Relaxed structures: F-43m InP(110) on P4/nmm LaSF(101)

4 cells of InP(110) on 3 of LaSF(101), with [1-10] along [10-1]; the film is strained by +2.9% and −3.6% in the plane and −0.3% along its normal. The learned potential PET-MAD placed the film on the substrate, for up to three pairs of terminations. DFT then relaxed up to 6 Å on each side of the interface, with the rest of the substrate held and the rest of the film rigid, and the same atoms of each slab alone.

The interface (36 F, 44 In, 36 La, 44 P and 36 S atoms), relaxed in r2SCAN+rVV10:
196
Lattice="0 8.023 0 -12.1158 0 0 0 0 56" pbc="T T F"
S -10.09 1.739 6.513
S -6.052 1.739 6.513
S -2.013 1.739 6.513
F -10.102 5.128 6.972
F -6.063 5.128 6.972
F -2.025 5.128 6.972
La -12.112 3.432 7.644
La -8.074 3.432 7.644
La -4.035 3.432 7.644
La -10.098 7.359 7.99
La -6.06 7.359 7.99
La -2.021 7.359 7.99
F -8.081 6.023 8.555
F -4.043 6.023 8.555
F -0.004 6.023 8.555
S -8.078 0.999 9.295
S -4.039 0.999 9.295
S -0.001 0.999 9.295
S -10.095 3.841 9.9
S -6.057 3.841 9.9
S -2.018 3.841 9.9
F -10.096 6.922 10.468
F -6.057 6.922 10.468
F -2.019 6.922 10.468
La -8.078 5.497 11.246
La -4.039 5.497 11.246
La 0 5.497 11.246
La -10.096 1.307 11.421
La -6.058 1.307 11.421
La -2.019 1.307 11.421
F -8.077 7.914 12.217
F -4.039 7.914 12.217
F 0 7.914 12.217
S -8.077 2.993 12.747
S -4.039 2.993 12.747
S 0 2.993 12.747
S -10.097 5.829 13.432
S -6.058 5.829 13.432
S -2.019 5.829 13.432
F -10.097 0.908 13.962
F -6.058 0.908 13.962
F -2.019 0.908 13.962
La -8.077 7.556 14.763
La -4.039 7.556 14.763
La 0 7.556 14.763
La -10.097 3.299 14.906
La -6.058 3.299 14.906
La -2.019 3.299 14.906
F -8.077 1.924 15.707
F -4.039 1.924 15.707
F 0 1.924 15.707
S -8.077 5.026 16.236
S -4.039 5.026 16.236
S 0 5.026 16.236
S -10.097 7.862 16.921
S -6.058 7.862 16.921
S -2.019 7.862 16.921
F -10.097 2.941 17.451
F -6.058 2.941 17.451
F -2.019 2.941 17.451
La -8.077 1.566 18.252
La -4.039 1.566 18.252
La 0 1.566 18.252
La -10.097 5.332 18.395
La -6.058 5.332 18.395
La -2.019 5.332 18.395
F -8.077 3.957 19.196
F -4.039 3.957 19.196
F 0 3.957 19.196
S -8.077 7.059 19.726
S -4.039 7.059 19.726
S 0 7.059 19.726
S -10.097 1.872 20.411
S -6.058 1.872 20.411
S -2.019 1.872 20.411
F -10.097 4.974 20.941
F -6.058 4.974 20.941
F -2.019 4.974 20.941
La -8.07 3.602 21.726
La -4.047 3.587 21.769
La -0.006 3.567 21.753
La -10.093 7.341 21.874
La -6.048 7.373 21.913
La -2.028 7.389 21.881
F -8.038 5.991 22.664
F -4.013 6.021 22.739
F -0.061 5.976 22.694
S -8.038 1.046 23.147
S -4.029 1.028 23.305
S -0.078 0.974 23.315
S -10.105 3.897 23.759
S -6.023 3.925 23.9
S -2.069 3.977 23.945
F -10.072 6.853 24.377
F -6.049 6.929 24.599
F -1.961 7 24.963
La -8.056 5.547 25.192
La -12.073 5.609 25.189
La -9.997 1.299 25.297
La -4.041 5.711 25.271
La -6.196 1.42 25.54
La -2.155 1.508 25.567
F -8.158 7.843 25.995
S -11.92 3.05 26.3
F -4.194 7.902 26.321
S -8.284 3.124 26.461
F -11.273 7.484 26.589
S -4.111 3.236 26.707
P -6.906 5.464 28.28
P -1.314 5.452 28.334
P -6.905 1.302 28.529
P -1.4 1.304 28.579
In -12.07 3.352 28.789
In -5.552 3.389 28.805
In -11.979 7.41 28.867
In -5.604 7.37 29.189
In -8.495 5.388 30.343
P -10.109 3.404 30.446
In -8.537 1.4 30.462
P -10.07 7.39 30.515
In -2.409 5.354 30.634
In -2.542 1.366 30.789
P -3.994 3.411 30.773
P -3.922 7.32 30.957
P -7.12 1.393 32.647
P -7.159 5.369 32.605
P -0.912 1.39 32.734
In -11.463 3.391 32.653
P -0.921 5.372 32.702
In -11.504 7.385 32.676
In -5.562 3.402 32.751
In -5.63 7.371 32.821
In -8.519 1.374 34.772
In -2.462 1.374 34.772
P -10.066 3.38 34.772
P -4.008 3.38 34.772
In -8.519 5.385 34.772
In -2.462 5.385 34.772
P -10.066 7.392 34.772
P -4.008 7.392 34.772
P -7.037 1.375 36.846
P -0.979 1.375 36.846
In -11.548 3.38 36.847
In -5.49 3.38 36.847
P -7.037 5.386 36.846
P -0.979 5.386 36.846
In -11.548 7.391 36.847
In -5.49 7.391 36.847
In -8.519 1.374 38.921
In -2.462 1.374 38.921
P -10.066 3.38 38.921
P -4.008 3.38 38.921
In -8.519 5.385 38.921
In -2.462 5.385 38.921
P -10.066 7.392 38.921
P -4.008 7.392 38.921
P -7.037 1.375 40.995
P -0.979 1.375 40.995
In -11.548 3.38 40.995
In -5.49 3.38 40.995
P -7.037 5.386 40.995
P -0.979 5.386 40.995
In -11.548 7.391 40.995
In -5.49 7.391 40.995
In -8.519 1.374 43.069
In -2.462 1.374 43.069
P -10.066 3.38 43.069
P -4.008 3.38 43.069
In -8.519 5.385 43.069
In -2.462 5.385 43.069
P -10.066 7.392 43.069
P -4.008 7.392 43.069
In -11.57 3.383 45.104
In -5.512 3.383 45.104
In -11.57 7.395 45.104
In -5.512 7.395 45.104
P -7.068 1.377 45.167
P -1.01 1.377 45.167
P -7.068 5.389 45.167
P -1.01 5.389 45.167
P -10.072 3.383 47.189
P -4.014 3.383 47.189
P -10.072 7.394 47.189
P -4.014 7.394 47.189
In -8.53 1.377 47.3
In -2.472 1.377 47.3
In -8.53 5.388 47.3
In -2.472 5.388 47.3
In -11.97 3.385 48.819
In -5.912 3.385 48.819
In -11.97 7.396 48.819
In -5.912 7.396 48.819
P -7.203 1.378 49.506
P -1.145 1.378 49.506
P -7.203 5.389 49.506
P -1.145 5.389 49.506

The strained slab of F-43m InP(110) alone (44 In and 44 P atoms), relaxed in r2SCAN+rVV10:
88
Lattice="0 8.023 0 -12.1158 0 0 0 0 34.56" pbc="T T F"
P -7.223 1.373 6.68
P -1.165 1.373 6.68
P -7.223 5.384 6.68
P -1.165 5.384 6.68
In -11.984 3.378 7.373
In -5.926 3.379 7.373
In -11.984 7.39 7.373
In -5.926 7.39 7.373
In -8.53 1.372 8.885
In -2.472 1.372 8.885
In -8.53 5.383 8.885
In -2.472 5.383 8.885
P -10.078 3.377 9.007
P -4.02 3.377 9.007
P -10.078 7.389 9.007
P -4.02 7.389 9.007
P -7.08 1.372 11.03
P -1.022 1.372 11.03
P -7.08 5.383 11.03
P -1.022 5.383 11.03
In -11.58 3.377 11.088
In -5.523 3.377 11.088
In -11.58 7.389 11.088
In -5.523 7.389 11.088
In -8.53 1.369 13.131
In -2.473 1.369 13.131
P -10.077 3.376 13.131
P -4.019 3.376 13.131
In -8.53 5.381 13.131
In -2.473 5.381 13.131
P -10.077 7.388 13.131
P -4.019 7.388 13.131
P -7.048 1.37 15.205
P -0.99 1.37 15.205
In -11.559 3.375 15.206
In -5.502 3.375 15.206
P -7.048 5.382 15.205
P -0.99 5.382 15.205
In -11.559 7.387 15.206
In -5.502 7.387 15.206
In -8.53 1.369 17.28
In -2.473 1.369 17.28
P -10.077 3.376 17.28
P -4.019 3.376 17.28
In -8.53 5.381 17.28
In -2.473 5.381 17.28
P -10.077 7.388 17.28
P -4.019 7.388 17.28
P -7.048 1.37 19.354
P -0.99 1.37 19.354
In -11.559 3.375 19.354
In -5.502 3.375 19.354
P -7.048 5.382 19.354
P -0.99 5.382 19.354
In -11.559 7.387 19.354
In -5.502 7.387 19.354
In -8.53 1.369 21.428
In -2.473 1.369 21.428
P -10.077 3.376 21.428
P -4.019 3.376 21.428
In -8.53 5.381 21.428
In -2.473 5.381 21.428
P -10.077 7.388 21.428
P -4.019 7.388 21.428
P -7.079 1.373 23.526
P -1.021 1.373 23.526
In -11.581 3.379 23.463
In -5.523 3.379 23.463
P -7.079 5.385 23.526
P -1.021 5.385 23.526
In -11.581 7.391 23.463
In -5.523 7.391 23.463
P -10.083 3.378 25.548
P -4.025 3.378 25.548
P -10.083 7.39 25.548
P -4.025 7.39 25.548
In -8.541 1.373 25.659
In -2.483 1.373 25.659
In -8.541 5.384 25.659
In -2.483 5.384 25.659
In -11.981 3.38 27.178
In -5.923 3.38 27.178
In -11.981 7.392 27.178
In -5.923 7.392 27.178
P -7.214 1.374 27.865
P -1.156 1.374 27.865
P -7.214 5.385 27.865
P -1.156 5.385 27.865
